Relaxed surfaces of Ba2Zr2Al7Bi (P-3m1)

Miller indices refer to the conventional cell with roughly a = 5.3 Å, c = 13.3 Å. A slab's termination, or an adsorbate's site, needn't be the most stable one. Unless it was free, the lattice is the bulk crystal's, which may come from another functional.

A (01-11) slab (42 Al, 12 Ba, 6 Bi and 12 Zr atoms), relaxed in r2SCAN:
72
Lattice="10.5264 0 0 -2.6316 14.1544 0 0 0 28.7458" pbc="T T F"
Bi -0.001 4.029 8.015
Al 1.463 1.687 8.493
Al 9.062 1.69 8.495
Al 3.971 1.768 8.572
Al 6.553 1.771 8.575
Zr -0.003 13.157 8.961
Zr 5.264 13.161 8.96
Al 2.633 11.659 9.214
Al 7.892 11.709 9.192
Al 0.001 0.101 10.021
Al 5.26 0.036 10.063
Ba 2.698 4.9 10.063
Ba 7.836 4.909 10.076
Ba 0.014 9.258 10.315
Ba 5.251 9.325 10.388
Al 0.001 2.625 10.704
Al 5.263 2.521 10.826
Zr 2.632 1.105 11.282
Zr 7.893 1.108 11.282
Al -1.306 12.502 11.447
Al 6.569 12.515 11.449
Al 1.299 12.452 11.462
Al 3.962 12.467 11.466
Bi 2.635 7.74 12.089
Bi 7.893 7.786 12.077
Al 1.285 3.212 12.924
Al 9.242 3.211 12.925
Al 3.98 3.21 12.957
Al 6.546 3.21 12.959
Zr -0.001 0.399 13.192
Zr 5.263 0.398 13.202
Al -0.005 13.109 13.594
Al 5.267 13.106 13.598
Ba -0.007 6.566 14.246
Ba 5.271 6.574 14.261
Al 2.626 1.468 14.372
Al 7.9 1.468 14.374
Ba 2.624 10.516 14.485
Ba 7.902 10.524 14.5
Al 2.628 3.984 15.148
Al 7.899 3.981 15.152
Zr 5.263 2.538 15.544
Zr 0.001 2.537 15.553
Al -1.348 13.879 15.821
Al 1.349 13.88 15.787
Al 3.914 13.88 15.788
Al 6.61 13.878 15.822
Bi 0.002 9.304 16.669
Bi 5.26 9.35 16.656
Al 1.326 4.575 17.297
Al 3.933 4.623 17.28
Al 6.596 4.638 17.283
Al 9.201 4.588 17.299
Zr 2.633 1.828 17.464
Zr 7.894 1.83 17.463
Al 5.263 0.415 17.92
Al -0.001 0.31 18.042
Ba 2.643 7.765 18.358
Ba 7.881 7.832 18.431
Al -0.001 2.835 18.725
Al 5.267 2.9 18.683
Ba 0.059 12.181 18.67
Ba 5.197 12.19 18.683
Al 5.262 5.431 19.531
Al 0.002 5.381 19.554
Zr 2.631 3.929 19.785
Zr 7.897 3.933 19.785
Al 3.973 1.164 20.171
Al 6.555 1.168 20.174
Al 1.464 1.246 20.251
Al 9.063 1.249 20.253
Bi 7.895 13.061 20.731

A (11-23) slab (35 Al, 10 Ba, 5 Bi and 10 Zr atoms), relaxed in r2SCAN with the first 19 atoms held:
60
Lattice="9.1161 0 0 4.5581 15.5531 0 0 0 27.0785" pbc="T T F"
Ba 7.597 0.232 11.473
Zr 7.597 10.756 11.565
Al 12.124 12.035 12.318
Bi 4.558 1.765 12.376
Al 10.667 7.049 12.435
Zr 6.077 8.328 13.188
Ba 1.519 3.299 13.28
Al 9.891 11.381 13.429
Al 3.783 6.395 13.545
Al 9.116 8.874 13.51
Al 5.333 11.354 13.475
Al 8.341 6.367 13.592
Ba 7.597 14.449 13.74
Zr 3.039 9.421 13.832
Bi 9.116 0.43 14.644
Al 7.566 10.699 14.585
Al 6.108 5.713 14.702
Ba 6.077 1.963 15.547
Zr 10.635 6.992 15.455
Al 10.671 9.698 7.969
Zr 6.084 11.039 8.797
Al 5.141 13.815 8.775
Ba 10.463 6.201 8.881
Al 3.798 9.206 8.946
Al 9.165 11.547 8.927
Al 8.365 9.106 9.04
Al 9.962 14.168 9.028
Ba 2.799 1.22 9.415
Zr 12.078 12.053 9.4
Al 7.523 13.361 9.828
Bi 9.18 3.268 10.036
Al 6.098 8.402 10.065
Zr 10.636 9.647 10.996
Ba 6.183 4.658 11.143
Al 5.337 12.751 11.135
Al 4.558 10.218 11.246
Al 9.855 12.654 11.196
Al 3.782 7.697 11.28
Al 8.315 7.762 11.278
Al 9.899 9.965 15.737
Al 8.371 5.029 15.781
Al 4.575 7.592 15.8
Al 5.348 10.15 15.817
Al 3.789 5.03 15.89
Ba 12.047 13.077 15.891
Zr 7.595 8.08 16.019
Bi 9.058 14.561 16.949
Al 2.964 9.365 16.978
Al 1.6 4.295 17.139
Zr 6.146 5.695 17.636
Ba 1.671 0.836 17.664
Al 8.268 3.522 17.961
Al 9.105 6.125 18.023
Al 9.855 8.566 17.977
Al 3.977 3.884 18.207
Zr 3.017 6.647 18.224
Al 5.334 8.488 18.181
Ba 7.956 11.555 18.196
Bi 4.521 11.199 18.442
Al 7.617 7.901 19.044

A (10-12) slab (21 Al, 6 Ba, 3 Bi and 6 Zr atoms), relaxed in r2SCAN with the first 12 atoms held:
36
Lattice="5.2632 0 0 0 16.2072 0 0 0 26.3615" pbc="T T F"
Al 1.289 6.328 11.669
Al 3.974 6.328 11.669
Ba 2.632 2.739 11.964
Bi 0 0.412 12.219
Al 2.632 8.516 12.219
Ba 2.632 14.293 12.474
Al 1.289 10.704 12.77
Al 3.974 10.704 12.77
Al 0 5.073 13.514
Zr 0 8.186 13.832
Zr 2.632 6.282 14.375
Al 2.632 9.395 14.693
Al 1.324 8.9 7.857
Al 3.939 8.9 7.857
Ba 0 5.364 8.176
Bi 2.632 3.128 8.487
Al 0 11.035 8.536
Ba 0 0.768 8.744
Al 1.316 13.306 8.984
Al 3.947 13.306 8.984
Al 2.632 7.67 9.734
Zr 2.632 10.777 10.029
Zr 0 8.807 10.641
Al 0 11.985 10.931
Al 1.347 3.74 15.463
Al 3.916 3.74 15.463
Ba 0 0.061 15.793
Bi 2.632 13.782 15.91
Al 0 5.94 15.967
Ba 0 11.618 16.312
Al 1.337 8.102 16.61
Al 3.926 8.102 16.61
Al 2.632 2.614 17.508
Zr 2.632 5.653 17.479
Zr 0 3.779 17.964
Al 0 6.547 18.516

A (21-35) slab (56 Al, 16 Ba, 8 Bi and 16 Zr atoms), relaxed in r2SCAN with the first 37 atoms held:
96
Lattice="13.9251 0 0 -2.9839 15.9302 0 0 0 27.7721" pbc="T T F"
Al -0.995 8.478 11.727
Al 0.02 10.894 11.887
Ba -1.989 14.169 11.972
Al 2.476 5.625 12.248
Al 9.48 5.606 12.277
Zr 4.973 7.323 12.35
Bi 11.936 0.047 12.452
Zr 1.989 8.701 12.553
Al 11.408 10.418 12.626
Al 4.486 10.399 12.656
Ba 8.952 1.855 12.931
Al 6.942 5.13 13.017
Al 7.957 7.546 13.176
Al 8.972 9.962 13.336
Ba 6.963 13.238 13.421
Al 4.506 4.674 13.726
Al 11.428 4.693 13.697
Zr 0 6.392 13.799
Bi 3.979 15.045 13.901
Zr 10.941 7.769 14.002
Al -0.487 9.468 14.105
Al 6.435 9.487 14.075
Ba 3.979 0.923 14.38
Al 1.969 4.199 14.466
Al 2.984 6.615 14.625
Al 3.999 9.03 14.785
Ba 1.989 12.306 14.871
Al 6.455 3.762 15.146
Al -0.467 3.743 15.176
Zr 8.952 5.46 15.249
Bi -0.995 14.114 15.35
Zr 5.968 6.838 15.452
Al 1.461 8.555 15.525
Al 8.465 8.536 15.554
Ba 9.946 15.922 15.829
Al 10.921 3.267 15.915
Al 11.936 5.683 16.075
Al 3.426 8.688 7.869
Al 10.449 8.374 7.998
Zr 5.927 10.139 8.185
Al 5.316 13.094 8.21
Zr 3.052 11.428 8.424
Ba 9.781 4.918 8.661
Al 7.961 8.007 8.671
Al 9.026 10.341 8.816
Al 10.059 12.842 9.12
Ba 7.658 15.734 9.238
Al 5.491 7.507 9.261
Al 12.452 7.644 9.295
Bi 8.063 2.128 9.513
Al 0.465 12.1 9.537
Al 7.452 12.296 9.502
Zr 1.057 9.161 9.552
Zr 11.866 10.549 9.741
Ba 5.014 3.792 10.016
Al 2.961 7.015 10.046
Al 3.997 9.412 10.315
Al 5.031 11.86 10.472
Ba 2.941 15.147 10.458
Al 0.522 6.541 10.778
Al 7.421 6.602 10.796
Zr 9.943 8.238 10.986
Bi 2.991 1.21 11.051
Zr 6.966 9.635 11.136
Al 9.437 11.311 11.194
Al 2.436 11.371 11.181
Al 11.914 6.057 11.518
Ba 0.03 2.808 11.61
Ba 10.886 11.334 16.194
Al -0.969 8.167 16.353
Al 1.507 2.782 16.517
Zr 4.035 4.506 16.69
Al 8.503 2.719 16.83
Zr 1.027 5.919 16.808
Bi 7.946 13.04 16.758
Al 3.524 7.551 16.987
Al 10.359 7.61 17.082
Al 5.949 2.264 17.296
Ba 5.049 14.972 17.286
Al 6.967 4.755 17.504
Al 7.92 7.102 17.722
Ba 5.95 10.413 17.778
Al 3.514 1.797 17.98
Zr 13.036 3.621 18.062
Al 10.615 2.05 18.198
Zr 9.934 4.891 18.203
Bi 2.951 12.187 18.291
Al 5.451 6.687 18.444
Ba 0.163 14.216 18.545
Al 12.447 6.44 18.603
Al 1.012 1.242 18.652
Al 2.012 3.75 18.838
Bi 11.823 9.195 18.878
Al 3.055 6.125 19.132
Ba 1.351 9.264 19.153
Al 0.611 5.615 19.784

A (11-22) slab (35 Al, 10 Ba, 5 Bi and 10 Zr atoms), relaxed in r2SCAN:
60
Lattice="9.1161 0 0 0 14.397 0 0 0 27.1467" pbc="T T F"
Al 1.521 10.628 7.956
Al 5.137 0.433 8.213
Ba 7.495 3.223 8.199
Al 0.828 0.736 8.357
Zr 6.102 12.015 8.573
Al 0.019 12.546 8.66
Al 3.806 10.146 8.877
Bi 4.631 7.35 9.036
Zr 2.977 13.022 8.994
Al 8.376 10.156 9.099
Al 7.517 0.062 9.329
Ba 1.228 7.247 9.4
Al 6.156 9.477 10.179
Ba 3.001 2.515 10.517
Al 5.316 13.95 10.644
Al 0.755 13.947 10.729
Bi 9.109 4.37 10.966
Zr 1.536 10.926 10.956
Al 4.554 11.412 11.079
Zr 7.576 12.123 11.391
Al 3.781 8.895 11.464
Al 8.328 9.146 11.533
Ba 6.157 6.08 11.949
Al 3.001 13.377 11.895
Al 1.558 8.588 12.771
Ba 7.62 1.646 12.895
Al 5.314 12.919 13.146
Al 0.765 12.999 13.124
Zr 6.075 9.926 13.277
Bi 4.558 3.35 13.573
Al 0 10.549 13.573
Zr 3.041 11.171 13.87
Al 8.351 8.098 14.023
Al 3.802 8.179 14
Ba 1.497 5.055 14.251
Al 7.558 12.51 14.376
Ba 2.959 0.62 15.198
Al 6.115 7.721 15.251
Al 0.788 11.951 15.614
Al 5.335 12.202 15.683
Zr 1.54 8.974 15.756
Al 4.562 9.686 16.068
Bi 0.007 2.331 16.181
Zr 7.58 10.171 16.19
Al 8.361 7.151 16.418
Al 3.8 7.147 16.503
Ba 6.115 4.186 16.63
Al 2.96 11.621 16.967
Ba 7.888 13.851 17.747
Al 1.6 6.639 17.818
Al 0.74 10.942 18.048
Bi 4.486 13.747 18.111
Zr 6.139 8.075 18.153
Al 5.31 10.952 18.27
Al 9.098 8.552 18.487
Zr 3.014 9.083 18.573
Al 8.288 5.964 18.79
Ba 1.621 3.477 18.948
Al 3.979 6.268 18.934
Al 7.595 10.47 19.19

A (21-36) slab (56 Al, 16 Ba, 8 Bi and 16 Zr atoms), relaxed in r2SCAN with the first 38 atoms held:
96
Lattice="13.9251 0 0 1.9893 16.9239 0 0 0 27.5005" pbc="T T F"
Al 12.93 7.454 11.718
Bi 13.925 15.916 11.718
Al 9.48 4.545 12.02
Al 2.476 4.567 11.992
Al 13.945 9.847 12.084
Zr 4.973 6.25 12.24
Ba 8.952 0.752 12.35
Ba 11.936 13.103 12.45
Zr 1.989 7.605 12.56
Al 6.942 4.008 12.716
Al 4.486 9.289 12.808
Al 11.408 9.31 12.78
Al 7.957 6.402 13.082
Bi 8.952 14.864 13.082
Al 4.506 3.493 13.384
Al 11.428 3.514 13.356
Al 8.972 8.795 13.448
Zr 13.925 5.198 13.604
Ba 5.968 16.624 13.715
Ba 6.963 12.051 13.814
Zr 10.941 6.553 13.924
Al 1.969 2.956 14.08
Al 6.435 8.258 14.144
Al 13.438 8.236 14.172
Al 2.984 5.349 14.446
Bi 3.979 13.811 14.446
Al 13.458 2.441 14.748
Al 6.455 2.462 14.721
Al 3.999 7.743 14.812
Zr 8.952 4.146 14.968
Ba 14.92 15.571 15.079
Ba 1.989 10.999 15.178
Zr 5.968 5.501 15.288
Al 10.921 1.904 15.444
Al 1.461 7.206 15.508
Al 8.465 7.184 15.536
Al 11.936 4.297 15.81
Bi 12.93 12.759 15.81
Al 3.423 8.065 7.894
Al 10.495 7.85 7.953
Ba 10.132 4.5 8.262
Zr 5.922 9.497 8.343
Al 7.984 7.331 8.612
Zr 3.054 10.74 8.699
Al 5.312 12.427 8.65
Al 8.999 9.635 9.016
Al 5.485 6.777 9.167
Al 12.449 6.933 9.218
Al 10.045 12.095 9.53
Ba 4.576 3.136 9.571
Zr 1.05 8.367 9.618
Al 2.945 6.221 9.947
Zr 11.874 9.76 9.938
Al 14.391 11.303 9.885
Al 7.445 11.535 9.883
Ba 7.723 15.049 9.857
Bi 7.882 2.837 9.997
Bi 2.999 0.235 10.382
Al 4.003 8.558 10.39
Al 7.42 5.661 10.547
Al 14.443 5.609 10.582
Al 5.031 10.963 10.777
Zr 9.94 7.319 10.953
Ba 2.963 14.184 11.016
Ba 13.894 1.772 11.081
Zr 6.965 8.697 11.231
Al 11.915 5.078 11.295
Al 2.436 10.415 11.442
Al 9.432 10.369 11.464
Al 1.513 1.377 16.015
Al 12.944 6.671 16.235
Al 8.495 1.288 16.31
Zr 4.031 3.075 16.354
Ba 10.923 10.011 16.437
Ba 10.005 14.545 16.454
Zr 1.004 4.457 16.571
Al 5.94 0.773 16.712
Al 3.504 6.118 16.96
Al 10.402 6.128 17.002
Al 6.952 3.226 17.16
Bi 7.953 11.674 17.215
Al 3.519 0.265 17.392
Al 10.604 0.476 17.603
Zr 13.028 1.995 17.58
Al 7.959 5.54 17.557
Bi 3.056 8.928 17.571
Ba 5.116 13.612 17.636
Zr 9.953 3.336 17.86
Ba 6.393 8.696 17.889
Al 3.018 16.579 18.022
Al 12.429 4.804 18.316
Al 5.471 5.048 18.268
Al 1.984 2.145 18.417
Al 3.003 4.476 18.926
Ba 14.726 7.261 19.283
Al 0.515 3.898 19.542

A (12-32) slab (49 Al, 14 Ba, 7 Bi and 14 Zr atoms), relaxed in r2SCAN:
84
Lattice="13.9251 0 0 3.9786 13.8363 0 0 0 27.4337" pbc="T T F"
Al 9.192 2.423 7.934
Al 2.546 2.809 7.881
Ba 7.225 5.411 8.144
Zr 1.037 0.353 8.484
Al 14.07 3.043 8.567
Al 3.983 0.88 8.699
Bi 12.803 5.504 8.716
Al 12.056 12.755 8.688
Zr 6.912 1.585 9.271
Al 11.29 3.216 9.322
Al 16.489 12.793 9.33
Al 9.535 12.742 9.442
Al 4.502 3.289 9.565
Ba 5.084 10.052 9.643
Ba 2.173 5.952 9.854
Zr 9.955 0.529 10.036
Bi 7.783 8.002 10.266
Al 7.007 12.994 10.314
Al 12.956 1.417 10.353
Al 8.959 3.406 10.381
Zr 2.011 2.091 10.848
Ba 13.925 10.402 11.086
Al 4.537 13.294 11.134
Al 6.442 3.694 11.248
Al 13.412 3.892 11.156
Al 11.45 13.127 11.166
Ba 10.745 6.519 11.48
Zr 5.012 0.951 11.701
Bi 2.92 8.638 11.937
Al 15.935 13.421 11.957
Al 7.977 1.695 12.083
Al 4.019 3.877 12.073
Zr 10.962 2.512 12.416
Ba 8.927 10.629 12.606
Al 6.465 13.571 12.81
Al 1.455 4.143 12.909
Al 13.502 13.581 12.866
Al 8.439 4.102 12.973
Ba 5.923 6.985 13.106
Zr 13.931 1.407 13.335
Al 2.984 2.145 13.717
Al 12.927 4.365 13.691
Bi 11.936 9.063 13.717
Al 10.945 13.761 13.743
Zr 5.962 2.883 14.099
Ba 4.023 11.141 14.328
Al 4.513 0.147 14.524
Al 11.454 0.188 14.46
Al 10.37 4.546 14.567
Al 3.481 4.556 14.624
Ba 14.945 7.497 14.828
Zr 8.931 1.779 15.017
Al 1.949 0.413 15.361
Al 11.916 2.595 15.351
Al 7.936 4.705 15.477
Bi 7.027 9.488 15.496
Zr 14.881 3.339 15.732
Ba 13.127 11.608 15.953
Al 13.451 0.596 16.185
Al 6.481 0.398 16.278
Al 5.409 4.833 16.299
Al 12.422 4.999 16.268
Ba 9.947 7.724 16.348
Zr 3.957 2.199 16.585
Al 10.934 0.885 17.052
Al 6.937 2.873 17.081
Al 2.939 5.133 17.12
Bi 16.089 10.125 17.168
Zr 9.938 3.761 17.397
Ba 7.773 12.174 17.58
Ba 4.863 8.074 17.79
Al 1.466 1.001 17.869
Al 14.337 5.385 17.992
Al 8.603 1.074 18.112
Al 7.383 5.334 18.103
Zr 12.981 2.706 18.162
Al 1.985 3.411 18.735
Al 11.815 5.371 18.746
Bi 11.069 12.623 18.718
Al 5.823 1.247 18.866
Zr 4.931 3.937 18.95
Ba 16.647 12.715 19.289
Al 10.701 1.867 19.499
Al 3.422 1.481 19.553

A (12-36) slab (56 Al, 16 Ba, 8 Bi and 16 Zr atoms), relaxed in r2SCAN with the first 36 atoms held:
96
Lattice="13.9251 0 0 -1.9893 16.9239 0 0 0 27.0365" pbc="T T F"
Al 2.964 1.143 11.648
Al 1.461 6.76 11.992
Al 8.465 6.781 12.02
Ba -0.995 14.782 11.976
Zr 4.973 3.356 12.087
Al 7.957 4.209 12.154
Zr 10.941 5.062 12.221
Bi 6.963 12.671 12.154
Al 7.45 1.637 12.288
Al 0.528 1.658 12.316
Ba 0.995 10.56 12.332
Al 12.951 7.275 12.66
Al 11.915 2.195 13.012
Ba 7.957 15.834 13.341
Al 3.491 7.833 13.384
Al 10.413 7.812 13.356
Zr 0 4.408 13.451
Al 2.984 5.261 13.518
Bi 1.989 13.723 13.518
Zr 5.968 6.114 13.585
Al 2.476 2.689 13.652
Al 9.48 2.71 13.68
Ba 9.946 11.612 13.696
Al 7.978 8.327 14.025
Al 6.942 3.247 14.376
Al 5.44 8.864 14.721
Al 12.443 8.886 14.748
Ba 2.984 16.886 14.705
Zr 8.952 5.46 14.815
Al 11.936 6.313 14.882
Zr 0.995 7.166 14.95
Bi 10.941 14.775 14.882
Al 11.428 3.741 15.016
Al 4.506 3.763 15.044
Ba 4.973 12.665 15.06
Al 3.004 9.379 15.389
Al 2.417 3.404 7.855
Al 9.43 2.55 8.102
Ba 1.992 6.779 8.139
Zr 12.162 1.865 8.201
Al 0.083 3.953 8.568
Al 10.992 16.094 8.795
Bi 7.962 7.437 9.026
Al 11.443 4.463 9.129
Al 4.409 4.513 9.254
Al 8.46 16.799 9.3
Al 3.922 2.018 9.402
Zr 1.025 1.223 9.466
Ba 9.161 13.163 9.531
Zr 6.91 2.911 9.593
Al 1.405 16.299 9.707
Al 9.007 4.951 9.82
Ba 11.163 8.305 9.816
Al 8.062 0.241 10.158
Bi 3.08 8.925 10.341
Al 6.412 5.64 10.509
Al -0.489 5.686 10.634
Bi 11.891 11.537 10.745
Ba 4.029 13.974 10.738
Al 5.573 0.529 10.802
Al 12.948 3.138 10.803
Al 12.42 0.531 10.924
Zr 9.985 2.351 10.885
Zr 1.973 4.011 10.931
Al 3.985 6.254 11.213
Ba 6.23 9.429 11.259
Ba 13.62 1.113 15.814
Al 1.965 4.236 15.823
Zr 3.983 6.494 16.118
Al 7.468 9.96 16.121
Al 6.946 7.374 16.229
Zr 9.917 8.163 16.222
Al 0.425 9.979 16.186
Ba -0.026 13.507 16.312
Bi 6.039 16.013 16.319
Al 6.437 4.81 16.425
Al -0.467 4.88 16.47
Bi 2.838 1.527 16.727
Al 11.865 10.354 16.842
Al 10.914 5.402 17.117
Ba 8.838 2.259 17.193
Al 2.557 11.141 17.341
Zr 12.871 7.558 17.49
Ba 8.714 14.311 17.514
Al 2.015 8.491 17.621
Zr 4.942 9.317 17.564
Al 9.414 10.873 17.602
Al 1.527 5.973 17.777
Al 8.437 5.904 17.86
Al 6.889 11.334 18.223
Al 5.924 6.666 18.512
Ba 4.075 3.696 18.831
Zr 8.023 8.633 18.762
Al 10.928 9.327 19.029
Al 10.44 6.94 19.106
Al 3.533 7.068 19.088

A (12-34) slab (49 Al, 14 Ba, 7 Bi and 14 Zr atoms), relaxed in r2SCAN with the first 36 atoms held:
84
Lattice="13.9251 0 0 -5.9679 15.0685 0 0 0 27.7539" pbc="T T F"
Al 4.994 2.924 12.017
Al -4.445 13.319 12.194
Al 2.476 13.302 12.162
Ba 6.963 6.214 12.289
Zr 0 15.03 12.276
Al 8.952 0.788 12.496
Bi -0.995 8.322 12.496
Zr 11.936 1.615 12.717
Ba 4.973 10.43 12.704
Al 2.456 3.326 12.799
Al 9.459 3.342 12.83
Al 6.942 13.72 12.975
Al 0.02 3.712 13.549
Al -2.497 14.09 13.694
Al 4.506 14.106 13.726
Zr 0.995 0.749 13.808
Ba 1.989 7.002 13.821
Al 3.979 1.576 14.028
Bi 7.957 9.11 14.028
Zr 6.963 2.402 14.249
Ba 0 11.218 14.236
Al 11.408 4.114 14.331
Al 4.486 4.13 14.362
Al 1.969 14.508 14.507
Al 8.972 4.499 15.081
Al 6.455 14.878 15.226
Zr 9.946 1.537 15.34
Al -0.467 14.894 15.258
Ba -2.984 7.79 15.353
Al 12.93 2.364 15.56
Bi 2.984 9.898 15.56
Zr 1.989 3.19 15.781
Ba 8.952 12.006 15.768
Al -0.487 4.918 15.894
Al 6.435 4.901 15.863
Al 2.964 0.228 16.039
Al 3.461 0.77 8.226
Bi -0.129 3.642 8.393
Al 1.121 1.214 8.9
Al -1.609 11.58 9.243
Ba 3.216 4.401 9.326
Zr -3.883 13.453 9.382
Al -1.029 14.218 9.482
Al 5.417 1.634 9.739
Al 12.391 1.653 9.708
Ba 1.158 9.117 9.833
Zr 1.935 15.005 9.795
Al 3.13 12.307 9.856
Bi 8.926 4.509 9.986
Al 9.972 1.945 10.352
Al 0.599 12.468 10.5
Al 7.455 12.453 10.59
Zr 4.97 14.271 10.833
Bi 3.947 7.401 10.92
Ba -1.826 5.258 11.025
Al -5.94 15.066 10.966
Al 7.383 2.511 11.171
Al 0.517 2.607 11.216
Zr 2.964 0.797 11.284
Ba 9.984 9.825 11.263
Al -1.963 12.918 11.501
Al 3.957 5.212 16.612
Ba 5.893 8.268 16.733
Al 7.452 0.589 16.766
Zr 5.015 2.313 16.787
Al 0.512 0.604 16.907
Ba 3.902 12.986 17.016
Al 7.947 3.156 17.089
Zr 10.94 3.983 17.189
Bi -1.98 10.844 17.172
Al 8.456 5.753 17.477
Al 1.414 5.655 17.61
Al 11.897 1.178 17.671
Al -1.127 5.875 18.215
Ba 0.793 8.985 18.164
Al 2.536 1.434 18.331
Zr 0.053 3.144 18.25
Al 9.46 1.368 18.356
Al 3.068 3.915 18.677
Zr 5.9 4.706 18.694
Ba -1.139 13.789 18.686
Al 3.635 6.549 18.869
Al 7.013 1.752 19.161
Al 4.627 2.211 19.791

A (0001) slab (7 Al, 2 Ba, 1 Bi and 2 Zr atoms), relaxed in r2SCAN with the first 5 atoms held:
12
Lattice="5.2632 0 0 -2.6316 4.5581 0 0 0 26.3986" pbc="T T F"
Zr 0 3.039 10.653
Al 1.343 0.775 12.137
Al 3.92 0.775 12.137
Al 2.632 3.008 12.137
Ba 0 3.039 14.939
Al 0 1.549 7.886
Al -1.29 3.784 7.886
Al 1.29 3.784 7.886
Zr 2.632 1.519 9.372
Al 0 0 10.007
Bi 0 0 16.94
Ba 2.632 1.519 18.488
